Relaxed crystal structures

Li2SeO4·H2O (P21), relaxed in PBE:
{"group": "P2_1", "cell": {"a": 5.71, "b": 5.082, "c": 8.58, "beta": 107.31}, "sites": [["Li", "2a", 0.0632, 0, 0.3975], ["Li", "2a", 0.1858, 0.5169, 0.0024], ["H", "2a", 0.4531, 0.8548, 0.3222], ["H", "2a", 0.5088, 0.0917, 0.4491], ["Se", "2a", 0.213, 0.0185, 0.7914], ["O", "2a", 0.0604, 0.14, 0.6089], ["O", "2a", 0.1005, 0.1517, 0.9319], ["O", "2a", 0.1685, 0.6937, 0.7894], ["O", "2a", 0.4057, 0.9361, 0.4127], ["O", "2a", 0.4931, 0.5963, 0.1709]]}

LiB3O5 (P21), relaxed in PBE:
{"group": "P2_1", "cell": {"a": 4.383, "b": 4.344, "c": 7.462, "beta": 109.08}, "sites": [["B", "2a", 0.3268, -0.0307, -0.011], ["B", "2a", 0.7248, 0.0059, 0.8136], ["B", "2a", 0.1281, 0, 0.596], ["Li", "2a", 0.5036, 0.9882, 0.3851], ["O", "2a", 0.4727, 0.9262, 0.6361], ["O", "2a", 0.0536, 0.9267, 0.8026], ["O", "2a", 0.6257, 0.8283, 0.9665], ["O", "2a", 0.2738, 0.8305, 0.1453], ["O", "2a", 0.9264, 0.8225, 0.4428]]}

LiHB2O4 (Pc), relaxed in PBE:
{"group": "Pn", "cell": {"a": 4.492, "b": 4.43, "c": 5.934, "beta": 91.21}, "sites": [["B", "2a", 0, 0.8158, 0.125], ["B", "2a", 0.5421, 0.6859, 0.8584], ["Li", "2a", 0.5162, 0.675, 0.3757], ["O", "2a", 0.4539, 0.8685, 0.6646], ["O", "2a", 0.9553, 0.6298, 0.3234], ["O", "2a", 0.8606, 0.7174, 0.9166], ["O", "2a", 0.8705, 0.198, 0.5721], ["H", "2a", 0.9317, -0.0154, 0.5868]]}
